Relaxed point defects in Ca2SiO4 (P21/c)

Each is one defect in a periodic cell, named by the atoms that it adds and removes. Nearby atoms may have rearranged, and its site needn't be the most stable one. Unless it was free, the lattice is the bulk crystal's, which may come from another functional.

One interstitial O atom (Ca32O65Si16, charge -1, atomic moments summing to 0.9 μB), loosely relaxed in r2SCAN:
113
Lattice="-7.3014 0 -9.7487 8.3341 -9.6364 -0.1622 -8.3341 -9.6364 0.1622" pbc="T T T"
O -8.887 -6.007 -9.561
O -9.014 -15.675 -9.517
O -8.339 -12.553 -9.384
O -8.325 -2.945 -9.374
Ca -4.062 -11.721 -9.288
Ca -12.414 -11.745 -9.086
Ca -0.426 -10.364 -9.14
Si -7.529 -6.774 -9.065
Si -7.614 -16.384 -9.047
Ca -4.849 -15.108 -8.877
Ca -8.877 -10.357 -8.937
O 0.592 -8.34 -8.899
O -7.7 -8.372 -8.806
Ca -4.748 -5.525 -8.829
O -12.487 -7.654 -8.694
O -3.624 -7.558 -8.699
O -2.903 -13.543 -8.459
O -5.056 -9.796 -8.507
O -2.917 -3.937 -8.367
O -13.387 -9.89 -8.292
O -2.482 -9.974 -8.207
O -10.946 -10.274 -7.97
Si -3.75 -8.984 -7.938
O -7.022 -15.551 -7.762
Ca -8.619 -13.935 -7.66
Si -12.022 -9 -7.741
O -10.624 -7.864 -7.692
O -6.956 -5.995 -7.736
Ca -8.554 -4.346 -7.662
Ca 1.846 -9.19 -7.062
O 0.19 -10.807 -6.947
Ca -6.561 -9.152 -6.906
Si -3.087 -13.76 -6.832
O -8.151 -10.783 -6.789
Si -3.069 -4.193 -6.748
O -4.344 -14.771 -6.597
O -4.33 -5.198 -6.506
O -4.062 -18.476 -6.266
O -1.771 -14.554 -6.267
O -3.94 -8.778 -6.316
O -1.751 -5.032 -6.244
O -3.232 -12.348 -6.044
Ca -2.064 -10.341 -5.872
O -3.154 -2.832 -5.876
O -7.446 -13.184 -5.779
O -7.431 -3.566 -5.753
Ca -2.727 -16.598 -5.679
Ca -6.345 -15.194 -5.559
Si 0.75 -11.603 -5.625
Ca -10.47 -10.382 -5.643
Si -7.593 -11.59 -5.475
Ca -2.789 -6.938 -5.487
Ca -6.343 -5.578 -5.509
O 1.473 -7.771 -5.371
O -6.873 -7.792 -5.185
O 2.131 -10.902 -5.109
O -6.209 -10.876 -4.971
O -1.118 -8.397 -4.751
O -0.489 -11.472 -4.553
O -9.459 -8.422 -4.545
O -8.809 -11.471 -4.385
Ca -1.027 -13.685 -4.255
Si 0.262 -7.651 -4.275
Ca -4.528 -12.33 -4.181
Ca -1.034 -4.047 -4.247
Ca 3.124 -8.896 -4.139
Si -8.089 -7.666 -4.088
Ca -4.545 -2.726 -4.104
O 0.061 -15.698 -4.013
O 0.071 -6.056 -3.996
Ca -5.304 -8.927 -3.856
O -4.088 -16.518 -3.794
O -4.171 -6.936 -3.711
O -5.579 -14.304 -3.552
O -3.349 -10.436 -3.476
O -5.577 -4.694 -3.484
O -3.338 -0.816 -3.514
O -3.022 -14.08 -3.237
O -3.007 -4.548 -3.198
Si -4.261 -15.118 -3.007
O 0.833 -8.436 -2.954
Ca -0.797 -10.054 -2.858
Si -4.28 -5.53 -2.919
O -7.483 -8.416 -2.757
Ca -9.049 -10.086 -2.673
Ca 1.179 -14.906 -2.131
Si 4.758 -10.3 -2.054
Ca 1.231 -5.266 -2.12
O -0.409 -13.265 -2.029
O -0.378 -3.611 -2.035
Si -3.598 -10.288 -1.848
O 3.51 -9.284 -1.785
O -4.879 -9.328 -1.586
O -4.446 -15.343 -1.382
O 4.516 -11.772 -1.413
O 6.06 -9.549 -1.409
O -4.447 -5.72 -1.293
O -3.781 -11.764 -1.199
O -2.315 -9.496 -1.208
O 0.411 -10.872 -1.027
Ca -2.606 -13.737 -0.939
Ca -2.586 -4.117 -0.92
O -7.903 -10.882 -0.797
Ca 1.485 -8.863 -0.769
Si 0.181 -12.452 -0.729
Ca 5.032 -7.554 -0.748
Si 0.208 -2.839 -0.709
Ca -6.809 -8.822 -0.482
O 0.85 -16.244 -0.435
O 0.994 -6.653 -0.403
Ca -3.292 -7.536 -0.331
O 1.556 -13.198 -0.24
O 1.559 -3.626 -0.226

One interstitial Ca atom (Ca33O64Si16, charge +2), loosely relaxed in r2SCAN:
113
Lattice="-7.3014 0 -9.7487 8.3341 -9.6364 -0.1622 -8.3341 -9.6364 0.1622" pbc="T T T"
Ca -3.76 -11.598 -9.62
O -9.001 -6.068 -9.573
O -8.993 -15.772 -9.516
O -8.237 -3.001 -9.362
O -8.075 -12.653 -9.197
Ca -0.364 -10.398 -9.195
Si -7.613 -6.794 -9.124
Si -7.564 -16.423 -9.018
Ca -4.598 -15.126 -9.043
Ca -12.35 -11.735 -8.981
Ca -8.831 -10.414 -9.01
O -7.718 -8.407 -8.893
O 0.67 -8.393 -8.934
O -4.041 -7.791 -8.879
Ca -4.771 -5.568 -8.895
O -11.953 -7.561 -8.596
O -2.732 -13.357 -8.482
O -2.462 -9.898 -8.367
O -5.082 -10.152 -8.304
O -2.876 -4.001 -8.35
O -13.34 -9.791 -8.238
O -10.78 -9.955 -7.919
Si -3.828 -9.111 -7.949
O -7.082 -15.608 -7.692
Ca -8.828 -14.173 -7.659
Ca -6.094 -12.299 -7.654
Si -12.039 -8.927 -7.725
O -7.08 -6.088 -7.735
Ca -8.714 -4.394 -7.673
O 0.168 -10.771 -6.959
Ca 1.795 -9.166 -7.027
Ca -6.59 -8.859 -6.983
O -4.687 -14.117 -6.886
Si -3.15 -13.555 -6.893
O -7.82 -10.76 -6.845
Si -3.163 -4.223 -6.734
O -4.387 -5.28 -6.562
O -3.861 -8.762 -6.352
O -3.89 -18.255 -6.278
O -2.063 -14.598 -6.252
O -1.859 -5.02 -6.13
O 0.784 -13.205 -5.951
O -3.133 -12.197 -6.01
O -3.356 -2.808 -5.974
O -7.429 -13.145 -5.895
Ca -1.962 -10.249 -5.923
Si 0.73 -11.597 -5.65
Ca -6.338 -15.187 -5.573
Ca -10.608 -10.379 -5.596
Ca -6.405 -5.522 -5.597
Si -7.606 -11.565 -5.427
Ca -2.505 -16.626 -5.306
O 1.512 -7.756 -5.342
Ca -2.82 -6.94 -5.322
O 2.134 -10.921 -5.156
O -6.73 -7.753 -5.097
O -6.249 -10.984 -4.734
O -1.084 -8.367 -4.705
O -9.289 -8.597 -4.608
O -8.92 -11.506 -4.491
O -0.471 -11.44 -4.543
Ca -1.063 -13.626 -4.28
O -0.135 -15.77 -4.159
Ca -4.467 -12.382 -4.155
Si 0.301 -7.621 -4.246
Ca -1.051 -4.072 -4.207
Ca 3.057 -8.9 -4.058
Si -8.026 -7.705 -4.109
Ca -4.582 -2.753 -4.057
O 0.114 -6.02 -4.01
O 4.947 -10.359 -3.822
Ca -5.256 -9.012 -3.774
O -3.996 -16.601 -3.634
O -5.498 -14.383 -3.567
O -5.623 -4.824 -3.53
O -3.358 -10.544 -3.382
O -4.069 -7.063 -3.421
O -3.033 -4.603 -3.244
O -2.971 -14.127 -3.148
Si -4.213 -15.167 -2.915
Ca -0.758 -10.017 -2.863
O 0.898 -8.394 -2.923
Si -4.307 -5.551 -2.881
Ca -8.882 -10.162 -2.69
O -7.454 -8.297 -2.69
Ca 1.075 -15.177 -2.25
Si 4.858 -10.316 -2.194
Ca 1.285 -5.252 -2.145
O -0.295 -3.574 -2.05
O -0.286 -13.381 -1.945
Si -3.525 -10.348 -1.762
O 4.741 -11.86 -1.701
O 3.531 -9.482 -1.718
O 6.14 -9.553 -1.538
O -4.847 -9.435 -1.483
O 3.898 -5.731 -1.457
O -2.252 -9.465 -1.238
O -4.496 -5.597 -1.247
O 0.38 -10.898 -1.028
Ca -2.461 -4.144 -0.987
Ca -2.528 -13.799 -0.878
O -3.545 -11.749 -0.942
O -7.843 -10.878 -0.751
Si 0.297 -12.489 -0.712
Ca 1.512 -8.847 -0.714
Ca 4.991 -7.676 -0.676
Ca -3.322 -7.543 -0.686
Si 0.292 -2.847 -0.69
Ca -6.791 -8.837 -0.457
O 0.897 -6.607 -0.45
O 0.96 -16.231 -0.341
O 1.664 -3.603 -0.233
O 1.731 -13.04 -0.105

One interstitial Si atom (Ca32O64Si17, charge +4), relaxed in r2SCAN:
113
Lattice="-7.3014 0 -9.7487 8.3341 -9.6364 -0.1622 -8.3341 -9.6364 0.1622" pbc="T T T"
O -8.914 -5.957 -9.672
O -8.296 -2.893 -9.316
Si -7.551 -16.295 -9.16
Ca -0.419 -10.28 -9.166
Si -7.575 -6.751 -9.204
O -5.915 -13.078 -9.142
O -8.245 -12.726 -9.106
Ca -8.903 -10.321 -9.053
Ca -4.344 -15.247 -8.964
O -7.78 -8.353 -9.022
Ca -12.305 -11.744 -8.908
Ca -4.797 -5.508 -8.87
Ca -3.83 -11.587 -8.814
O -3.306 -7.414 -8.82
O -11.774 -7.641 -8.617
O -4.959 -9.512 -8.48
O 0.455 -8.008 -8.507
O -2.715 -13.632 -8.446
O -2.828 -4.225 -8.422
O -13.369 -9.744 -8.249
Si -7.173 -13.433 -8.062
O -2.402 -9.848 -8.137
O -7.349 -15.061 -7.943
O -10.834 -10.078 -7.924
Si -3.612 -8.768 -7.942
Ca -1.498 -6.459 -7.904
O -7.023 -6.127 -7.77
Si -12.013 -8.969 -7.72
Ca -8.603 -4.352 -7.66
Ca -6.613 -8.776 -7.086
Ca 1.814 -9.214 -6.972
O 0.147 -10.778 -6.945
O -8.037 -10.52 -6.918
Si -3.076 -13.745 -6.836
Si -3.021 -4.246 -6.776
O -4.396 -14.703 -6.67
O -7.073 -12.927 -6.533
O -4.329 -5.181 -6.472
O -3.32 -12.224 -6.305
O -3.712 -8.438 -6.336
O -1.748 -5.096 -6.151
O -1.818 -14.488 -6.122
O -12.178 -8.674 -6.104
O -3.167 -2.79 -6.103
Ca -2.016 -10.264 -5.865
O -7.396 -3.556 -5.758
Si 0.732 -11.596 -5.651
Si -7.447 -11.425 -5.728
Ca -10.395 -10.426 -5.681
Ca -6.348 -15.136 -5.564
Ca -6.384 -5.588 -5.597
Ca -2.547 -16.56 -5.353
O 1.553 -7.659 -5.399
O 2.115 -10.848 -5.178
O -6.091 -10.877 -5.057
O -6.807 -7.799 -5.102
Ca -2.777 -6.837 -4.981
O -1.033 -8.319 -4.744
O -8.62 -11.69 -4.645
O -0.475 -11.489 -4.536
O -9.377 -8.649 -4.539
Ca -4.659 -2.834 -4.352
Ca -4.443 -12.331 -4.329
Si 0.353 -7.575 -4.272
O -0.179 -15.835 -4.1
Ca -0.94 -13.674 -4.144
Ca 3.155 -8.921 -4.117
Si -8.089 -7.771 -4.089
Ca -1.121 -4.036 -4.149
O 0.13 -5.973 -4.002
Ca -5.262 -8.995 -3.846
O -5.519 -14.293 -3.665
O -3.916 -16.52 -3.517
O -3.313 -10.564 -3.455
O -5.694 -4.852 -3.502
O -3.383 -1.093 -3.466
O -4.111 -7.04 -3.221
O -3.103 -4.56 -3.216
O -2.976 -13.985 -3.147
Si -4.228 -15.015 -2.959
O 0.944 -8.408 -2.998
Ca -0.699 -10.002 -2.912
Si -4.374 -5.486 -2.793
Ca -8.972 -10.308 -2.699
O -7.491 -8.344 -2.667
Ca 1.094 -15.398 -2.249
Ca 1.298 -5.118 -2.111
Si 4.745 -10.412 -2.019
O -0.344 -3.414 -2.038
O 3.529 -9.314 -1.865
O -0.072 -13.489 -1.779
Si -3.485 -10.344 -1.83
O -4.823 -9.457 -1.595
O 6.092 -9.603 -1.511
O -4.549 -15.163 -1.35
O -2.214 -9.43 -1.352
Ca 4.962 -7.57 -1.292
O -4.556 -5.504 -1.171
O 4.474 -11.721 -1.109
O -3.474 -11.678 -0.898
O 0.374 -10.941 -0.909
Ca -2.608 -3.996 -0.852
Ca -2.692 -13.785 -0.752
Ca 1.521 -8.849 -0.807
Ca -3.219 -7.492 -0.78
O -7.896 -10.783 -0.689
Si 0.269 -12.486 -0.598
Si 0.236 -2.754 -0.634
Ca -6.669 -8.91 -0.543
O 1.005 -6.606 -0.473
O 1.128 -16.304 -0.208
O -1.612 -15.826 -0.157
O 1.607 -3.526 -0.183

One interstitial Si atom (Ca32O64Si17, charge +3, atomic moments summing to 0.5 μB), loosely relaxed in r2SCAN:
113
Lattice="-7.3014 0 -9.7487 8.3341 -9.6364 -0.1622 -8.3341 -9.6364 0.1622" pbc="T T T"
O -8.896 -5.968 -9.662
O -8.279 -2.896 -9.31
Si -7.542 -16.285 -9.168
Ca -0.437 -10.282 -9.183
Si -7.563 -6.772 -9.19
O -8.144 -12.755 -9.139
Ca -8.853 -10.409 -9.101
Ca -4.374 -15.205 -8.957
Ca -12.287 -11.752 -8.964
O -7.787 -8.37 -9
O -5.799 -13.111 -8.906
Ca -4.793 -5.505 -8.864
Ca -3.857 -11.611 -8.832
O -3.287 -7.4 -8.791
O 0.51 -8.037 -8.559
O -11.813 -7.632 -8.614
O -4.957 -9.498 -8.475
O -2.702 -13.643 -8.435
O -2.84 -4.198 -8.386
O -13.365 -9.769 -8.275
O -2.408 -9.858 -8.129
Si -7.156 -13.432 -8.046
O -10.821 -10.074 -7.968
O -7.373 -15.078 -7.926
Si -3.605 -8.766 -7.932
Ca -1.499 -6.333 -7.943
O -7.009 -6.131 -7.765
Si -12.015 -8.985 -7.747
Ca -8.581 -4.359 -7.667
Ca -6.621 -8.82 -7.066
O 0.16 -10.774 -6.959
Ca 1.833 -9.221 -6.989
O -8.075 -10.545 -6.909
Si -3.044 -13.777 -6.825
Si -3.041 -4.223 -6.741
O -4.332 -14.772 -6.615
O -7.16 -12.979 -6.479
O -4.355 -5.154 -6.459
O -3.284 -12.265 -6.271
O -3.716 -8.456 -6.323
O -1.766 -14.528 -6.15
O -12.18 -8.703 -6.126
O -1.778 -5.09 -6.119
O -3.162 -2.778 -6.046
Ca -2.021 -10.275 -5.862
O -7.39 -3.55 -5.762
Si 0.733 -11.591 -5.658
Si -7.475 -11.456 -5.723
Ca -10.372 -10.408 -5.716
Ca -6.353 -15.148 -5.581
Ca -6.396 -5.589 -5.579
Ca -2.615 -16.546 -5.377
O 1.547 -7.679 -5.401
O 2.116 -10.848 -5.176
O -6.107 -10.883 -5.087
O -6.822 -7.794 -5.106
Ca -2.77 -6.856 -4.982
O -1.035 -8.342 -4.741
O -8.637 -11.667 -4.613
O -0.476 -11.479 -4.552
O -9.4 -8.591 -4.549
Ca -4.463 -12.34 -4.345
Si 0.349 -7.596 -4.272
Ca -4.66 -2.825 -4.309
Ca -0.979 -13.659 -4.175
O -0.136 -15.802 -4.061
Ca 3.14 -8.932 -4.097
Si -8.093 -7.744 -4.076
Ca -1.116 -4.035 -4.149
O 0.118 -5.997 -3.997
Ca -5.291 -8.991 -3.836
O -5.567 -14.289 -3.662
O -3.968 -16.521 -3.521
O -3.35 -10.555 -3.468
O -5.665 -4.856 -3.506
O -3.392 -1.071 -3.438
O -3.017 -13.99 -3.222
O -4.098 -7.051 -3.22
O -3.087 -4.566 -3.199
Si -4.262 -15.006 -2.973
O 0.942 -8.425 -2.995
Ca -0.707 -10.032 -2.894
Si -4.357 -5.5 -2.784
Ca -8.984 -10.279 -2.714
O -7.497 -8.392 -2.688
Ca 1.077 -15.213 -2.215
Ca 1.282 -5.143 -2.104
Si 4.771 -10.376 -1.992
O -0.346 -3.447 -2.027
O -0.356 -13.444 -1.848
Si -3.506 -10.338 -1.84
O 3.53 -9.31 -1.831
O -4.85 -9.467 -1.586
O 6.11 -9.529 -1.523
O -4.533 -15.13 -1.356
O -2.238 -9.425 -1.36
Ca 4.946 -7.534 -1.28
O -4.523 -5.513 -1.162
O 4.588 -11.677 -1.056
O -3.482 -11.688 -0.936
O 0.305 -10.907 -0.911
Ca -2.544 -13.738 -0.849
Si 0.484 -12.514 -0.776
Ca 1.504 -8.885 -0.795
Ca -2.595 -4.005 -0.844
O -7.903 -10.791 -0.715
Ca -3.22 -7.499 -0.739
Si 0.239 -2.758 -0.641
Ca -6.702 -8.882 -0.546
O 1.016 -6.631 -0.461
O 1.125 -16.26 -0.241
O -1.609 -15.833 -0.173
O 1.61 -3.531 -0.191

O in place of one Ca atom (Ca31O65Si16, charge -2), loosely relaxed in r2SCAN:
112
Lattice="-7.3014 0 -9.7487 8.3341 -9.6364 -0.1622 -8.3341 -9.6364 0.1622" pbc="T T T"
O -8.874 -15.416 -9.643
O -8.916 -6.002 -9.585
O -8.287 -2.909 -9.489
O -8.304 -12.496 -9.394
Ca -4.051 -11.662 -9.335
O -8.027 -17.82 -9.157
Si -7.566 -16.282 -9.163
Ca -12.458 -11.639 -9.119
Ca -0.241 -10.302 -9.059
Ca -8.837 -10.324 -8.996
Si -7.56 -6.713 -9.009
Ca -4.72 -15.164 -8.866
Ca -4.644 -5.494 -8.933
O -7.79 -8.299 -8.696
O -3.502 -7.512 -8.71
O -2.9 -13.502 -8.478
O -5 -9.711 -8.501
O -11.934 -7.528 -8.418
O -13.454 -9.749 -8.325
O -11.256 -13.444 -8.231
O -2.421 -9.942 -8.213
O -10.882 -9.971 -8.027
Si -3.669 -8.928 -7.941
O -6.998 -15.553 -7.815
Ca -8.558 -13.894 -7.692
Si -12.175 -8.981 -7.697
O -7.017 -5.879 -7.711
Ca -8.49 -4.112 -7.622
O 0.011 -11.242 -7.049
Si -3.075 -13.728 -6.851
O -8.126 -10.808 -6.851
Ca -6.534 -9.153 -6.91
Si -3.076 -4.124 -6.783
O -4.297 -14.776 -6.584
O -4.289 -5.193 -6.581
O -1.738 -14.494 -6.287
O -3.874 -8.716 -6.32
O -1.733 -4.937 -6.303
O -3.305 -12.326 -6.077
O -12.176 -8.798 -6.066
Ca -2.117 -10.36 -5.856
O -3.215 -2.789 -5.875
O -7.357 -13.179 -5.794
O 0.941 -13.299 -5.737
Si 0.619 -11.721 -5.655
Ca -10.449 -10.356 -5.667
Ca -2.719 -16.536 -5.636
Ca -6.329 -15.27 -5.627
Si -7.56 -11.586 -5.525
Ca -2.642 -6.906 -5.483
Ca -6.26 -5.598 -5.548
O 1.497 -7.755 -5.311
O 2.03 -10.904 -5.202
O -6.824 -7.771 -5.185
O -6.194 -10.836 -5.031
O -1.078 -8.501 -4.759
O -0.579 -11.519 -4.582
O -9.412 -8.396 -4.62
O -8.778 -11.463 -4.443
Ca 3.146 -8.911 -4.305
Si 0.247 -7.652 -4.3
Ca -1.04 -4.006 -4.288
Ca -1.03 -13.735 -4.201
Ca -4.615 -12.406 -4.235
Si -8.052 -7.668 -4.096
O -0.112 -6.063 -4.12
O 0.071 -15.72 -3.945
Ca -5.254 -8.924 -3.875
Ca -4.527 -2.729 -3.945
O -4.005 -16.543 -3.787
O 2.015 -10.945 -3.681
O -4.023 -6.979 -3.691
O -5.614 -14.43 -3.513
O -3.48 -10.501 -3.528
O -5.517 -4.784 -3.505
O -3.249 -0.793 -3.55
O -3.06 -14.071 -3.245
O -2.97 -4.544 -3.18
Si -4.25 -15.172 -2.967
Ca -0.472 -10.146 -2.853
Si -4.21 -5.572 -2.92
O -7.463 -8.469 -2.791
O 0.763 -8.21 -2.839
Ca -9.046 -10.122 -2.701
Ca 1.097 -5.47 -2.203
Ca 1.244 -14.822 -2.119
Si 4.775 -10.305 -2.094
O -0.306 -3.648 -2.109
O -0.34 -13.138 -2.045
Si -3.546 -10.284 -1.902
O 3.618 -9.209 -1.784
O 4.407 -11.806 -1.551
O -4.768 -9.245 -1.555
O 6.119 -9.718 -1.387
O -2.187 -9.547 -1.36
O -4.353 -15.397 -1.341
O -4.405 -5.755 -1.295
O -3.766 -11.707 -1.157
Ca -2.604 -13.663 -0.957
O -7.77 -10.914 -0.896
O 0.555 -10.828 -0.889
Ca -2.591 -4.093 -0.902
Ca 1.63 -8.778 -0.782
Si 0.272 -2.86 -0.792
Si 0.25 -12.415 -0.691
Ca 5.31 -7.614 -0.662
Ca -6.838 -8.826 -0.546
Ca -3.241 -7.601 -0.47
O 1.019 -16.227 -0.441
O 0.997 -6.641 -0.315
O 1.592 -13.22 -0.212
O 1.607 -3.626 -0.244

O in place of one Ca atom (Ca31O65Si16, charge -4), loosely relaxed in r2SCAN:
112
Lattice="-7.3014 0 -9.7487 8.3341 -9.6364 -0.1622 -8.3341 -9.6364 0.1622" pbc="T T T"
Ca -4.514 -11.327 -9.567
O -5.768 -3.584 -9.585
O -8.9 -15.83 -9.533
O -8.973 -5.816 -9.453
O -8.385 -12.696 -9.392
O -8.342 -2.925 -9.401
Ca -12.343 -11.821 -9.161
Si -7.49 -16.509 -9.038
Ca -0.525 -10.438 -8.982
O -8.276 -8.284 -8.964
Ca -4.637 -15.17 -8.923
Ca -8.658 -10.461 -8.928
O 0.692 -8.463 -8.862
Ca -4.977 -5.603 -8.568
O -3.027 -13.348 -8.491
O -11.81 -7.628 -8.541
O -13.288 -9.856 -8.413
O -2.883 -3.921 -8.34
O -2.543 -9.881 -8.153
O -5.159 -9.575 -8.211
O -3.499 -7.405 -8.223
O -10.755 -10.126 -8.039
O -6.929 -15.602 -7.796
Si -11.973 -9.07 -7.823
Ca -8.597 -14.072 -7.673
Si -3.784 -8.924 -7.673
Ca -8.202 -4.524 -7.693
O -6.758 -6.098 -7.323
Ca -6.864 -8.374 -7.231
Ca 1.94 -9.345 -7.077
Si -2.972 -13.699 -6.893
O 0.213 -10.819 -6.807
O -8.006 -10.546 -6.715
Si -3.038 -4.069 -6.709
O -4.212 -14.753 -6.608
O -1.645 -14.572 -6.455
O -4.289 -5.015 -6.313
O -12.197 -8.853 -6.208
O -1.719 -4.889 -6.188
O -7.347 -13.088 -5.954
O -3.793 -8.822 -6.03
O -3.004 -12.429 -5.879
O -3.124 -2.653 -5.931
Ca -2.72 -16.521 -5.76
O 0.929 -13.153 -5.71
Ca -10.306 -10.317 -5.686
Ca -6.247 -15.125 -5.646
Ca -2.01 -10.342 -5.633
O 1.614 -7.755 -5.646
Si -7.476 -11.513 -5.5
Ca -2.724 -6.856 -5.511
Si 0.803 -11.548 -5.448
Ca -6.265 -5.567 -5.293
O 2.249 -10.854 -5.096
O -6.807 -7.842 -5.04
O -0.988 -8.349 -4.895
O -6.121 -11.008 -4.771
O -9.447 -8.344 -4.693
Si 0.403 -7.591 -4.563
O -8.74 -11.486 -4.42
O 0.165 -5.989 -4.398
Ca -1.016 -13.609 -4.309
O -0.324 -11.311 -4.286
Ca -0.933 -4.032 -4.161
Ca -4.499 -12.481 -4.114
Ca -5.139 -9.02 -4.063
Ca 3.149 -8.874 -4.058
Si -8.102 -7.668 -4.067
Ca -4.446 -2.713 -4.082
O 0.072 -15.691 -3.992
O -4.015 -16.593 -3.935
O -4.15 -6.863 -3.697
O -3.357 -10.552 -3.577
O -5.562 -14.486 -3.501
O -3.211 -0.814 -3.466
O -2.974 -14.212 -3.305
O -5.539 -4.607 -3.323
O 1.137 -8.132 -3.207
O -2.963 -4.48 -3.113
Si -4.197 -15.265 -3.038
Si -4.23 -5.48 -2.855
O -7.682 -8.431 -2.681
Ca -9.076 -10.192 -2.638
Ca -0.414 -9.589 -2.448
Ca 1.127 -5.852 -2.265
Ca 1.181 -15.006 -2.08
O -0.428 -13.392 -2.024
Si -3.592 -10.534 -1.962
Si 4.787 -10.308 -2.016
O -0.129 -3.825 -1.98
O 3.582 -9.266 -1.762
O -4.777 -9.424 -1.667
O -1.115 -7.387 -1.683
O -4.259 -15.548 -1.428
O -4.014 -12.023 -1.449
O 4.393 -11.777 -1.448
O 6.104 -9.658 -1.291
O -4.434 -5.774 -1.25
O -2.29 -9.981 -1.202
Ca -2.585 -13.897 -0.999
O -7.791 -11.014 -0.883
O 0.544 -11.032 -0.854
Si 0.161 -12.602 -0.718
Ca -3.209 -7.755 -0.724
Ca -2.747 -4.074 -0.697
Si 0.272 -2.951 -0.659
Ca -6.793 -8.973 -0.632
Ca 4.908 -7.711 -0.465
O 1.033 -16.418 -0.38
O 1.517 -13.384 -0.244
Si -0.631 -6.996 -0.165
O 0.943 -6.643 -0.237

O in place of one Ca atom (Ca31O65Si16, charge -1, atomic moments summing to 0.9 μB), loosely relaxed in r2SCAN:
112
Lattice="-7.3014 0 -9.7487 8.3341 -9.6364 -0.1622 -8.3341 -9.6364 0.1622" pbc="T T T"
O -8.881 -15.414 -9.625
O -8.913 -5.992 -9.532
O -8.296 -2.897 -9.473
O -8.31 -12.494 -9.399
Ca -4.031 -11.675 -9.325
O -8.02 -17.808 -9.143
Si -7.567 -16.27 -9.148
Ca -12.487 -11.641 -9.081
Ca -0.239 -10.285 -9.066
Ca -8.844 -10.334 -8.97
Si -7.545 -6.73 -9.015
Ca -4.727 -15.154 -8.864
Ca -4.676 -5.519 -8.902
O -7.791 -8.307 -8.676
O -3.515 -7.515 -8.721
O -2.88 -13.505 -8.484
O -5.012 -9.727 -8.54
O -2.932 -3.819 -8.386
O -13.48 -9.732 -8.296
O -11.921 -7.517 -8.348
O -2.436 -9.948 -8.241
O -10.902 -9.977 -8.018
Si -3.689 -8.94 -7.974
O -6.995 -15.544 -7.801
Ca -8.538 -13.876 -7.682
Si -12.19 -8.987 -7.67
O -6.955 -5.883 -7.74
Ca -8.49 -4.169 -7.66
O -0.02 -11.165 -7.039
Si -3.068 -13.709 -6.854
Ca -6.515 -9.187 -6.902
O -8.127 -10.841 -6.83
Si -3.072 -4.133 -6.775
O -4.28 -14.77 -6.598
O -4.272 -5.219 -6.571
O -1.724 -14.464 -6.285
O -3.898 -8.745 -6.35
O -1.722 -4.933 -6.289
O -3.319 -12.306 -6.095
O -12.164 -8.818 -6.037
Ca -2.129 -10.35 -5.89
O -3.238 -2.791 -5.876
O -7.346 -13.205 -5.759
Ca -2.682 -16.534 -5.732
Si 0.538 -11.728 -5.677
Ca -10.417 -10.374 -5.684
Ca -6.288 -15.287 -5.623
O -7.36 -3.624 -5.616
Si -7.559 -11.611 -5.498
Ca -2.695 -6.915 -5.54
Ca -6.25 -5.601 -5.535
O 1.516 -7.831 -5.36
O 1.967 -10.876 -5.153
O -6.81 -7.781 -5.199
O -6.202 -10.847 -4.997
O -1.098 -8.484 -4.801
O -0.606 -11.535 -4.566
O -9.4 -8.396 -4.645
O -8.789 -11.499 -4.425
Ca 3.276 -8.829 -4.309
Si 0.267 -7.714 -4.34
Ca -0.983 -4.068 -4.271
Ca -1.04 -13.756 -4.182
Ca -4.586 -12.376 -4.221
Si -8.043 -7.667 -4.117
O 0.003 -6.126 -4.06
O 0.099 -15.712 -3.975
O -3.954 -16.481 -3.853
Ca -5.266 -8.913 -3.86
Ca -4.394 -2.769 -3.904
O 1.976 -10.868 -3.742
O -4.042 -6.966 -3.725
O -3.255 -0.776 -3.557
O -5.584 -14.399 -3.544
O -3.444 -10.468 -3.473
O -5.501 -4.751 -3.5
O -3.048 -14.015 -3.21
O -2.947 -4.556 -3.179
Si -4.222 -15.137 -2.992
O 0.793 -8.406 -2.934
Si -4.203 -5.575 -2.928
Ca -0.695 -10.147 -2.839
O -7.475 -8.464 -2.798
Ca -9.037 -10.125 -2.707
Ca 1.201 -5.372 -2.158
Ca 1.254 -14.839 -2.117
Si 4.776 -10.294 -2.098
O -0.312 -3.648 -2.092
O -0.336 -13.168 -2.049
Si -3.594 -10.266 -1.846
O 3.62 -9.188 -1.826
O 4.386 -11.802 -1.588
O -4.816 -9.226 -1.538
O -4.37 -15.405 -1.376
O 6.116 -9.721 -1.388
O -2.25 -9.519 -1.274
O -4.391 -5.756 -1.304
O -3.818 -11.699 -1.128
O 0.498 -10.825 -0.952
Ca -2.627 -13.649 -0.92
O -7.772 -10.909 -0.883
Ca -2.586 -4.094 -0.897
Ca 1.616 -8.821 -0.813
Si 0.261 -2.851 -0.779
Si 0.237 -12.412 -0.706
Ca 5.313 -7.599 -0.653
Ca -6.867 -8.808 -0.533
O 1.018 -16.215 -0.426
Ca -3.256 -7.582 -0.411
O 0.974 -6.677 -0.37
O 1.592 -13.192 -0.219
O 1.594 -3.636 -0.245
